Relaxed structures from a DFT study of a free-standing (100) film of 5 cation layers cut from monoclinic (P21/c) Hf0.5Zr0.5O2; Hf and Zr in alternate planes, bare

They can include metastable forms, forms that only their symmetry keeps from distorting, and reference structures, such as a clean host or a free molecule. Many lattices were held, and may come from another functional. Learned potentials proposed many of the starting structures, and made any amorphous part.

A film (5 Hf, 20 O and 5 Zr atoms), relaxed in r2SCAN+rVV10:
30
Lattice="5.2088 0 0 0 5.2685 0 0 0 25.9" pbc="T T F"
O 0.933 1.281 7.002
O 1.666 3.906 6.993
Zr 2.26 0.243 7.976
Hf 0.38 2.875 8.07
O 3.88 1.557 8.781
O 4.009 4.165 8.78
O 1.378 1.695 9.463
O 1.305 4.314 9.461
Zr 4.978 0.325 10.226
Hf 2.892 2.966 10.222
O 4.421 2.13 11.243
O 3.435 4.755 11.234
O 0.819 0.268 12.026
O 1.825 2.892 11.991
Hf 0.259 2.067 13.014
Zr 2.401 4.699 13.026
O 3.978 3.353 13.813
O 3.901 0.75 13.861
O 1.405 0.851 14.443
O 1.234 3.457 14.384
Hf 2.88 2.177 15.218
Zr 4.985 4.797 15.25
O 3.162 4.157 15.973
O 4.621 1.547 16.187
O 2.075 2.248 17.144
O 5.191 4.611 17.306
Hf 0.61 1.173 17.953
Zr 3.352 3.758 17.988
O 2.193 5.155 18.687
O 4.593 2.352 18.907

A film (5 Hf, 20 O and 5 Zr atoms), relaxed in r2SCAN+rVV10:
30
Lattice="5.2088 0 0 0 5.2685 0 0 0 26" pbc="T T F"
O 1.524 1.825 7.017
O 1.019 4.45 7.03
Zr 2.235 0.331 8.036
Hf 0.352 2.962 8.139
O 3.961 1.603 8.825
O 3.887 4.21 8.831
O 1.368 1.612 9.536
O 1.27 4.229 9.543
Zr 4.956 0.316 10.293
Hf 2.866 2.952 10.291
O 4.393 2.1 11.317
O 3.417 4.725 11.31
O 0.797 0.243 12.095
O 1.8 2.867 12.061
Hf 0.238 2.041 13.087
Zr 2.377 4.673 13.097
O 3.879 0.724 13.935
O 3.956 3.326 13.886
O 1.383 0.825 14.514
O 1.213 3.431 14.457
Hf 2.859 2.15 15.291
Zr 4.963 4.771 15.325
O 3.142 4.126 16.049
O 4.6 1.515 16.262
O 2.057 2.215 17.218
O 5.173 4.578 17.381
Hf 0.593 1.138 18.028
Zr 3.336 3.722 18.063
O 2.175 5.119 18.763
O 4.576 2.317 18.983

A film (5 Hf, 20 O and 5 Zr atoms), relaxed in r2SCAN+rVV10:
30
Lattice="5.2088 0 0 0 5.2685 0 0 0 25.9" pbc="T T F"
O 0.893 1.275 6.991
O 1.625 3.902 6.978
Zr 2.22 0.237 7.965
Hf 0.341 2.872 8.057
O 3.841 1.554 8.772
O 3.969 4.159 8.764
O 1.266 4.307 9.448
O 1.339 1.692 9.451
Zr 4.942 0.324 10.214
Hf 2.857 2.958 10.208
O 4.379 2.126 11.243
O 3.394 4.749 11.209
O 0.775 0.268 12.006
O 1.781 2.888 11.985
Hf 0.226 2.069 13.017
Zr 2.362 4.693 12.996
O 3.854 0.737 13.839
O 3.96 3.371 13.808
O 1.379 0.833 14.401
O 1.248 3.467 14.417
Hf 2.859 2.133 15.184
Zr 4.962 4.816 15.28
O 4.612 1.503 16.114
O 3.349 3.921 16.178
O 2.4 1.665 17.233
O 0.436 4.273 17.234
Zr 4.117 2.882 17.913
Hf 1.518 0.273 18.273
O 0.089 1.554 18.922
O 2.919 4.215 18.906
